Relaxed surfaces of SiS (Cmc21)

Miller indices refer to the conventional cell with roughly a = 3.3 Å, b = 15.4 Å, c = 4.0 Å. A slab's termination, or an adsorbate's site, needn't be the most stable one. Unless it was free, the lattice is the bulk crystal's, which may come from another functional.

A (010) slab (4 S and 4 Si atoms), relaxed in r2SCAN+rVV10:
8
Lattice="3.3155 0 0 0 3.9339 0 0 0 24.5666" pbc="T T F"
S 0 0.09 6.855
Si 1.658 3.903 8.224
Si 1.658 1.937 9.537
S 0 2.059 10.907
S 1.658 0.092 13.66
Si 0 3.904 15.029
Si 0 1.936 16.342
S 1.658 2.057 17.711
